Relaxed surfaces of HfZr2Si2 (P4/mbm)

Miller indices refer to the conventional cell with roughly a = 7.0 Å, c = 3.7 Å. A slab's termination, or an adsorbate's site, needn't be the most stable one. Unless it was free, the lattice is the bulk crystal's, which may come from another functional.

A (310) slab (8 Hf, 16 Si and 16 Zr atoms), relaxed in r2SCAN:
40
Lattice="3.7122 0 0 0 22.3124 0 0 0 22.8241" pbc="T T F"
Si 0 19.945 7.605
Zr 1.856 13.09 7.779
Zr 1.856 9.262 7.882
Si 0 1.648 8.074
Si 0 7.291 8.058
Hf 0 15.581 8.092
Hf 0 4.44 8.196
Zr 1.856 21.843 8.332
Zr 1.856 18.187 8.474
Si 0 11.166 8.62
Si 0 13.39 9.746
Zr 1.856 6.348 9.846
Zr 1.856 2.663 9.924
Si 0 0.555 10.233
Hf 0 8.949 10.317
Si 0 17.264 10.286
Hf 0 20.064 10.307
Zr 1.856 15.195 10.641
Zr 1.856 11.512 10.749
Si 0 4.463 10.871
Si 0 6.693 11.953
Zr 1.856 21.957 12.076
Zr 1.856 18.273 12.183
Hf 0 2.207 12.507
Hf 0 13.405 12.517
Si 0 16.205 12.538
Si 0 10.601 12.591
Zr 1.856 8.493 12.901
Zr 1.856 4.808 12.978
Si 0 20.078 13.078
Si 0 22.303 14.204
Zr 1.856 15.281 14.35
Zr 1.856 11.625 14.492
Hf 0 6.716 14.628
Hf 0 17.888 14.732
Si 0 3.865 14.766
Si 0 9.508 14.75
Zr 1.856 1.894 14.942
Zr 1.856 20.378 15.045
Si 0 13.524 15.219

A (310) slab with F added as an adsorbate (1 F, 16 Hf, 32 Si and 32 Zr atoms), relaxed in r2SCAN with the first 40 atoms held:
81
Lattice="7.4244 0 0 0 22.3124 0 0 0 22.8241" pbc="T T F"
Si 0 19.945 6.355
Si 3.712 19.945 6.355
Zr 1.856 13.09 6.529
Zr 5.568 13.09 6.529
Zr 1.856 9.262 6.632
Zr 5.568 9.262 6.632
Si 0 1.648 6.824
Si 3.712 1.648 6.824
Si 0 7.291 6.808
Si 3.712 7.291 6.808
Hf 0 15.581 6.842
Hf 3.712 15.581 6.842
Hf 0 4.44 6.946
Hf 3.712 4.44 6.946
Zr 1.856 21.843 7.082
Zr 5.568 21.843 7.082
Zr 1.856 18.187 7.224
Zr 5.568 18.187 7.224
Si 0 11.166 7.37
Si 3.712 11.166 7.37
Si 0 13.39 8.496
Si 3.712 13.39 8.496
Zr 1.856 6.348 8.596
Zr 5.568 6.348 8.596
Zr 1.856 2.663 8.674
Zr 5.568 2.663 8.674
Si 0 0.555 8.983
Si 3.712 0.555 8.983
Si 0 17.264 9.036
Si 3.712 17.264 9.036
Hf 0 8.949 9.067
Hf 3.712 8.949 9.067
Hf 0 20.064 9.057
Hf 3.712 20.064 9.057
Zr 1.856 15.195 9.391
Zr 5.568 15.195 9.391
Zr 1.856 11.512 9.499
Zr 5.568 11.512 9.499
Si 0 4.463 9.621
Si 3.712 4.463 9.621
Si 0.003 6.69 10.73
Si 3.709 6.69 10.73
Zr 1.856 21.952 10.822
Zr 5.568 21.953 10.823
Zr 1.856 18.273 10.934
Zr 5.568 18.273 10.934
Hf 0.021 2.202 11.249
Hf 3.692 2.202 11.249
Si 0.004 10.605 11.334
Si 3.708 10.605 11.334
Hf 3.713 13.402 11.267
Hf 7.423 13.402 11.267
Si 0.001 16.202 11.289
Si 3.712 16.202 11.289
Zr 5.568 8.518 11.581
Zr 5.568 4.763 11.684
Zr 1.856 8.484 11.675
Zr 1.856 4.834 11.76
Si 0 20.078 11.829
Si 3.713 20.077 11.829
Si 0.002 22.301 12.949
Si 3.711 22.301 12.949
Zr 1.856 15.278 13.101
Zr 5.569 15.282 13.102
Zr 1.856 11.633 13.235
Zr 5.568 11.603 13.239
Si -0.001 3.859 13.496
Si 3.713 3.859 13.496
Hf 4.009 6.724 13.511
Hf 7.128 6.724 13.51
Si 0.012 9.513 13.484
Si 3.7 9.514 13.484
Hf 0.001 17.884 13.478
Hf 3.711 17.884 13.478
Zr 1.856 1.893 13.69
Zr 5.568 1.9 13.673
Zr 1.856 20.382 13.797
Zr 5.569 20.379 13.795
Si 3.718 13.516 13.967
Si 7.419 13.516 13.967
F 5.568 6.739 14.931

A (310) slab with F added as an adsorbate (1 F, 16 Hf, 32 Si and 32 Zr atoms), relaxed in r2SCAN with the first 40 atoms held:
81
Lattice="7.4244 0 0 0 22.3124 0 0 0 22.8241" pbc="T T F"
Si 0 19.945 6.355
Si 3.712 19.945 6.355
Zr 1.856 13.09 6.529
Zr 5.568 13.09 6.529
Zr 1.856 9.262 6.632
Zr 5.568 9.262 6.632
Si 0 1.648 6.824
Si 3.712 1.648 6.824
Si 0 7.291 6.808
Si 3.712 7.291 6.808
Hf 0 15.581 6.842
Hf 3.712 15.581 6.842
Hf 0 4.44 6.946
Hf 3.712 4.44 6.946
Zr 1.856 21.843 7.082
Zr 5.568 21.843 7.082
Zr 1.856 18.187 7.224
Zr 5.568 18.187 7.224
Si 0 11.166 7.37
Si 3.712 11.166 7.37
Si 0 13.39 8.496
Si 3.712 13.39 8.496
Zr 1.856 6.348 8.596
Zr 5.568 6.348 8.596
Zr 1.856 2.663 8.674
Zr 5.568 2.663 8.674
Si 0 0.555 8.983
Si 3.712 0.555 8.983
Si 0 17.264 9.036
Si 3.712 17.264 9.036
Hf 0 8.949 9.067
Hf 3.712 8.949 9.067
Hf 0 20.064 9.057
Hf 3.712 20.064 9.057
Zr 1.856 15.195 9.391
Zr 5.568 15.195 9.391
Zr 1.856 11.512 9.499
Zr 5.568 11.512 9.499
Si 0 4.463 9.621
Si 3.712 4.463 9.621
Si 0 6.693 10.701
Si 3.712 6.693 10.702
Zr 1.868 21.962 10.828
Zr 5.557 21.963 10.828
Zr 1.864 18.275 10.934
Zr 5.56 18.275 10.934
Hf 0.001 2.208 11.251
Hf 3.711 2.211 11.255
Si 0.001 10.598 11.342
Si 3.712 10.598 11.342
Hf 0 13.397 11.264
Hf 3.712 13.399 11.267
Si 0 16.197 11.293
Si 3.712 16.197 11.293
Zr 1.856 8.49 11.646
Zr 5.568 8.491 11.645
Zr 1.856 4.81 11.728
Zr 5.568 4.811 11.729
Si 0 20.093 11.791
Si 3.712 20.09 11.849
Si 0 0.014 12.936
Si 3.713 22.299 12.99
Zr 1.852 15.28 13.106
Zr 5.572 15.28 13.107
Zr 1.854 11.615 13.243
Zr 5.57 11.618 13.242
Hf 0.003 6.718 13.376
Hf 3.709 6.719 13.38
Si 3.713 3.865 13.513
Si 7.423 3.867 13.512
Si 3.714 9.5 13.503
Si 7.422 9.501 13.503
Hf 0 17.88 13.458
Hf 3.711 17.882 13.454
Zr 1.857 1.901 13.692
Zr 5.568 1.899 13.693
Zr 1.814 20.384 13.806
Zr 5.61 20.384 13.805
Si 0.001 13.505 13.966
Si 3.711 13.511 13.969
F 0.002 19.482 14.972

A (310) slab with F added as an adsorbate (1 F, 16 Hf, 32 Si and 32 Zr atoms), relaxed in r2SCAN with the first 40 atoms held:
81
Lattice="7.4244 0 0 0 22.3124 0 0 0 22.8241" pbc="T T F"
Si 0 19.945 6.355
Si 3.712 19.945 6.355
Zr 1.856 13.09 6.529
Zr 5.568 13.09 6.529
Zr 1.856 9.262 6.632
Zr 5.568 9.262 6.632
Si 0 1.648 6.824
Si 3.712 1.648 6.824
Si 0 7.291 6.808
Si 3.712 7.291 6.808
Hf 0 15.581 6.842
Hf 3.712 15.581 6.842
Hf 0 4.44 6.946
Hf 3.712 4.44 6.946
Zr 1.856 21.843 7.082
Zr 5.568 21.843 7.082
Zr 1.856 18.187 7.224
Zr 5.568 18.187 7.224
Si 0 11.166 7.37
Si 3.712 11.166 7.37
Si 0 13.39 8.496
Si 3.712 13.39 8.496
Zr 1.856 6.348 8.596
Zr 5.568 6.348 8.596
Zr 1.856 2.663 8.674
Zr 5.568 2.663 8.674
Si 0 0.555 8.983
Si 3.712 0.555 8.983
Si 0 17.264 9.036
Si 3.712 17.264 9.036
Hf 0 8.949 9.067
Hf 3.712 8.949 9.067
Hf 0 20.064 9.057
Hf 3.712 20.064 9.057
Zr 1.856 15.195 9.391
Zr 5.568 15.195 9.391
Zr 1.856 11.512 9.499
Zr 5.568 11.512 9.499
Si 0 4.463 9.621
Si 3.712 4.463 9.621
Si 0 6.689 10.712
Si 3.712 6.698 10.718
Zr 1.857 21.953 10.824
Zr 5.568 21.953 10.824
Zr 1.856 18.273 10.933
Zr 5.568 18.273 10.934
Hf 0 2.203 11.24
Hf 3.712 2.2 11.25
Si 0 10.607 11.319
Si 3.712 10.598 11.336
Hf 0 13.406 11.266
Hf 3.713 13.404 11.268
Si 0 16.205 11.288
Si 3.712 16.203 11.288
Zr 1.862 4.805 11.728
Zr 5.563 4.805 11.727
Zr 1.86 8.497 11.664
Zr 5.564 8.497 11.664
Si 0 20.077 11.828
Si 3.712 20.077 11.829
Si 0 22.301 12.951
Si 3.713 22.297 12.953
Zr 1.855 15.285 13.1
Zr 5.569 15.286 13.1
Zr 1.861 11.628 13.243
Zr 5.564 11.628 13.242
Hf 3.71 6.711 13.409
Si 0 3.833 13.474
Si 3.713 3.857 13.498
Si 3.713 9.518 13.496
Si 0 9.557 13.455
Hf 0.003 17.884 13.481
Hf 3.71 17.885 13.48
Hf 7.42 6.705 13.632
Zr 1.856 1.894 13.684
Zr 5.569 1.893 13.684
Zr 1.854 20.378 13.796
Zr 5.57 20.376 13.796
Si 0 13.525 13.966
Si 3.712 13.529 13.969
F 7.402 6.749 15.538

A (310) slab (16 Hf, 32 Si and 32 Zr atoms), relaxed in r2SCAN with the first 40 atoms held:
80
Lattice="7.4244 0 0 0 22.3124 0 0 0 22.8241" pbc="T T F"
Si 0 19.945 6.355
Si 3.712 19.945 6.355
Zr 1.856 13.09 6.529
Zr 5.568 13.09 6.529
Zr 1.856 9.262 6.632
Zr 5.568 9.262 6.632
Si 0 1.648 6.824
Si 3.712 1.648 6.824
Si 0 7.291 6.808
Si 3.712 7.291 6.808
Hf 0 15.581 6.842
Hf 3.712 15.581 6.842
Hf 0 4.44 6.946
Hf 3.712 4.44 6.946
Zr 1.856 21.843 7.082
Zr 5.568 21.843 7.082
Zr 1.856 18.187 7.224
Zr 5.568 18.187 7.224
Si 0 11.166 7.37
Si 3.712 11.166 7.37
Si 0 13.39 8.496
Si 3.712 13.39 8.496
Zr 1.856 6.348 8.596
Zr 5.568 6.348 8.596
Zr 1.856 2.663 8.674
Zr 5.568 2.663 8.674
Si 0 0.555 8.983
Si 3.712 0.555 8.983
Si 0 17.264 9.036
Si 3.712 17.264 9.036
Hf 0 8.949 9.067
Hf 3.712 8.949 9.067
Hf 0 20.064 9.057
Hf 3.712 20.064 9.057
Zr 1.856 15.195 9.391
Zr 5.568 15.195 9.391
Zr 1.856 11.512 9.499
Zr 5.568 11.512 9.499
Si 0 4.463 9.621
Si 3.712 4.463 9.621
Si 0 6.693 10.702
Si 3.712 6.693 10.702
Zr 1.856 21.957 10.827
Zr 5.568 21.958 10.827
Zr 1.856 18.274 10.935
Zr 5.568 18.274 10.933
Hf 0 2.207 11.256
Hf 3.712 2.207 11.256
Si 0.001 10.6 11.342
Si 3.712 10.6 11.342
Hf 0 13.405 11.268
Hf 3.712 13.405 11.268
Si 0.001 16.204 11.289
Si 3.712 16.204 11.289
Zr 5.568 8.493 11.645
Zr 1.856 4.811 11.729
Zr 5.568 4.806 11.729
Zr 1.856 8.491 11.65
Si 0 20.08 11.828
Si 3.713 20.08 11.828
Si 0 22.303 12.957
Si 3.713 22.303 12.957
Zr 1.856 15.28 13.101
Zr 5.569 15.281 13.101
Zr 1.856 11.625 13.242
Zr 5.568 11.626 13.241
Hf 3.719 6.719 13.379
Hf 7.418 6.719 13.378
Si 0.002 3.864 13.515
Si 3.71 3.864 13.515
Si 3.713 9.506 13.503
Si 7.423 9.506 13.503
Hf 3.716 17.886 13.48
Hf 7.421 17.886 13.48
Zr 1.856 1.894 13.692
Zr 5.568 1.897 13.692
Zr 1.856 20.378 13.794
Zr 5.569 20.379 13.796
Si 0 13.519 13.971
Si 3.712 13.519 13.971
